Relaxed surfaces of Li2ZnSnTe4 (I-42m)

Miller indices refer to the conventional cell with roughly a = 6.2 Å, c = 13.0 Å. A slab's termination, or an adsorbate's site, needn't be the most stable one. Unless it was free, the lattice is the bulk crystal's, which may come from another functional.

A (001) slab (4 Li, 2 Sn, 8 Te and 2 Zn atoms), relaxed in r2SCAN:
16
Lattice="6.1849 0 0 0 6.1849 0 0 0 27.3284" pbc="T T F"
Li 0 3.092 7.921
Te 4.496 1.345 8.764
Te 1.689 4.84 8.764
Zn 0 0 10.369
Sn 3.092 3.092 10.422
Te 1.459 1.516 12.03
Te 4.726 4.669 12.03
Li 3.092 0 13.609
Li 0 3.092 13.719
Te 4.552 1.577 15.299
Te 1.633 4.608 15.299
Sn 0 0 16.907
Zn 3.092 3.092 16.96
Te 1.404 1.748 18.564
Te 4.781 4.437 18.564
Li 3.092 0 19.407

A (101) slab (12 Li, 6 Sn, 24 Te and 6 Zn atoms), relaxed in r2SCAN with the first 22 atoms held:
48
Lattice="6.1849 0 0 0 14.4401 0 0 0 31.0466" pbc="T T F"
Te 1.594 6.681 12.071
Te 4.686 13.901 12.071
Zn 3.092 4.571 12.729
Zn 0 11.791 12.729
Te 1.594 2.461 13.387
Te 4.686 9.681 13.387
Li 3.092 0.299 14.126
Li 0 7.519 14.126
Te 4.591 5.398 14.779
Te 1.499 12.618 14.779
Sn 0 3.246 15.523
Sn 3.092 10.466 15.523
Te 4.591 1.095 16.268
Te 1.499 8.315 16.268
Li 3.092 6.194 16.921
Li 0 13.414 16.921
Te 1.594 4.032 17.66
Te 4.686 11.252 17.66
Zn 3.092 1.922 18.318
Zn 0 9.142 18.318
Te 4.686 7.031 18.976
Te 1.594 14.252 18.976
Te 0.996 4.266 7.874
Te 4.44 12.675 7.959
Li 3.442 5.296 8.411
Te 4.67 7.769 8.899
Li 5.65 10.359 8.918
Te 1.563 1.442 9.183
Zn 5.846 14.17 9.458
Sn 0.013 5.742 10.003
Sn 2.676 13.27 10.062
Te 4.343 3.76 10.618
Te 1.447 10.828 10.734
Li 3.257 8.692 11.148
Li 6.098 1.884 11.403
Li 3.006 11.829 19.644
Li 0.164 5.021 19.899
Te 4.539 2.884 20.312
Te 1.25 9.952 20.428
Sn 5.768 0.443 20.985
Sn 3.105 7.97 21.044
Zn 2.754 13.982 21.589
Te 4.656 12.27 21.863
Li 2.557 3.354 22.129
Te 1.578 5.944 22.148
Li 0.35 8.416 22.636
Te 1.347 1.038 23.088
Te 4.089 9.447 23.172

A (323) slab (14 Li, 7 Sn, 28 Te and 7 Zn atoms), relaxed in r2SCAN with the first 20 atoms held:
56
Lattice="11.7558 0 0 -5.6146 13.3038 0 0 0 25.2364" pbc="T T F"
Te 6.621 4.773 10.652
Li 5.878 2.157 10.915
Te 2.302 6.137 11.105
Zn 1.627 3.562 11.314
Te -1.931 7.607 11.573
Li 9.132 4.968 11.713
Te 5.656 9.035 11.927
Sn 4.881 6.373 12.112
Te 1.374 10.395 12.248
Li 0.63 7.778 12.511
Te -2.946 11.759 12.701
Zn -3.621 9.184 12.91
Te 4.577 13.229 13.169
Li 3.884 10.589 13.309
Te 6.023 1.353 13.523
Sn -0.367 11.995 13.708
Te 1.74 2.713 13.844
Li 0.997 0.097 14.107
Te 9.177 4.077 14.296
Zn 8.502 1.502 14.506
Te 4.309 5.683 6.967
Te 0.206 6.929 7.576
Te 7.648 8.115 7.563
Li -0.577 4.392 7.795
Sn 2.383 3.901 7.908
Te 3.361 10.437 8.241
Te -0.947 11.043 8.449
Zn 6.339 6.116 8.465
Li 2.74 7.412 8.577
Te 5.518 12.137 8.727
Sn -1.679 8.412 8.924
Te 7.442 0.711 9.333
Li 5.872 9.412 9.253
Zn 1.328 11.445 9.739
Te 3.291 2.069 9.887
Li -2.544 12.554 10.069
Te -0.862 3.301 10.252
Sn 9.902 0.676 10.523
Te 4.91 5.514 14.782
Li 4.189 2.842 15.012
Sn 0.018 4.216 15.313
Te 0.667 6.946 15.265
Te 8.188 8.363 15.406
Li 7.523 5.812 15.549
Zn 3.211 7.345 15.487
Te 3.831 9.749 15.994
Li -1.111 8.85 16.226
Te -0.453 11.497 16.462
Te -4.874 12.379 16.672
Li 2.304 11.948 16.861
Zn -2.476 13.131 16.965
Te 8.347 1.215 17.078
Sn 6.437 9.607 17.331
Li 10.876 0.973 17.622
Te 3.397 2.324 17.661
Te 0.775 3.224 17.897

A (215) slab (12 Li, 6 Sn, 24 Te and 6 Zn atoms), relaxed in r2SCAN with the first 18 atoms held:
48
Lattice="11.7558 0 0 -3.6208 11.1843 0 0 0 25.9546" pbc="T T F"
Te 4.206 2.953 10.936
Sn 1.627 3.947 11.222
Te 3.141 10.463 11.449
Li 4.251 0.328 11.696
Te 5.733 6.92 11.973
Zn 3.254 7.894 12.171
Te 8.439 3.347 12.427
Li 5.878 4.275 12.646
Te 7.46 10.847 12.835
Sn 8.502 0.657 13.12
Te -1.74 7.172 13.347
Li 7.505 8.222 13.595
Te 0.852 3.629 13.871
Zn 10.129 4.604 14.069
Te 3.558 0.057 14.325
Li 0.997 0.985 14.544
Te 2.579 7.556 14.733
Sn 0 8.551 15.018
Te 5.183 5.738 7.406
Te 5.649 1.126 7.487
Te -0.25 10.753 7.637
Li 2.701 6.298 8.144
Zn 4.97 3.424 8.511
Te 6.625 9.879 8.455
Te 9.111 6.159 8.916
Li 4.087 10.857 8.916
Te 0.143 2.574 9.33
Sn 6.652 7.228 9.345
Li 9.546 3.758 10.001
Zn -0.008 0.045 10.227
Te -1.131 10.194 10.197
Te 1.562 6.652 10.51
Li -1.074 7.475 10.661
Te 5.143 4.034 15.265
Zn 5.385 1.51 15.478
Li 2.568 4.945 15.681
Te 7.715 0.399 15.809
Te 6.795 7.908 16.308
Li 4.309 8.923 16.277
Te 9.459 4.406 16.587
Li 9.738 1.829 16.964
Zn -2.968 9.292 17.153
Te 0.371 0.667 17.315
Sn 6.806 5.193 17.414
Sn 2.896 2.028 17.743
Te -0.563 8.454 17.708
Li -0.337 5.66 17.889
Te 2.087 4.553 18.372
